La2PtP2 (P63/mmc)

This crystal was modelled from La2PtAs2 (P63/mmc; itself a constructed crystal) by replacing As by P.

How was it computed?
Structure relaxed by r2SCAN in the program VASP. Also run on that structure: the hybrid HSE06 (VASP). Relaxed separately: PBEsol (VASP) and the machine-learned potential SevenNet-l3i5.

Computing times, on virtual CPUs of a shared Intel Xeon server
Method | k-points | One run
r2SCAN (VASP) | 8×8×2 | 9.4 min on 2 CPUs
PBEsol (VASP) | 8×8×2 | 4.1 min on 1 CPU
MS0 (VASP) | 8×8×2 | 3.9 min on 2 CPUs
HSE06 (VASP) | 8×8×2 | 9.9 min on 16 CPUs
SevenNet-l3i5 | n/a | under 1 s on 1 CPU
One run is the wall time to compute the 10-atom cell from scratch, at fixed geometry with those k-points, plus any analysis of its bands, orbitals and charges, which differs between methods. HSE06 (VASP) takes its exact exchange from every second k-point along each axis.

The formation energy's elemental references include orthorhombic P. HSE06 tends to make a metal's bands too wide and its moments too large, so a GGA is often nearer to measurement. The density of states is a broadened average over interpolated bands, and can be 20% or more from the value at the Fermi level itself.

Where are the atoms?
Hexagonal, P63/mmc (No. 194), with a = 4.234 Å, c = 15.315 Å
P 2a (0, 0, 0), 2c (1/3, 2/3, 1/4)
La 4f (2/3, 1/3, 0.1157)
Pt 2b (0, 0, 1/4)

What does the calculation predict?
Method | Formation energy (eV/atom) | Volume per atom (Å³) | Bulk modulus (GPa) | Density of states at E_F (states/eV per atom)
r2SCAN | −1.664 | 23.78 | n/a | 0.25
HSE06 | n/a | n/a | n/a | 0.17
PBEsol | −1.472 | 22.98 | n/a | 0.33
SevenNet-l3i5 | −1.463 | 23.93 | 91 | n/a

It has no band gap in r2SCAN. It has none in HSE06 either. PBEsol in the program GPAW has no result, as it didn't converge within the allowed steps.

What is known of its stability?
At 0 K, SevenNet-l3i5 finds it unstable, with imaginary vibration at the zone centre (down to 32i cm⁻¹).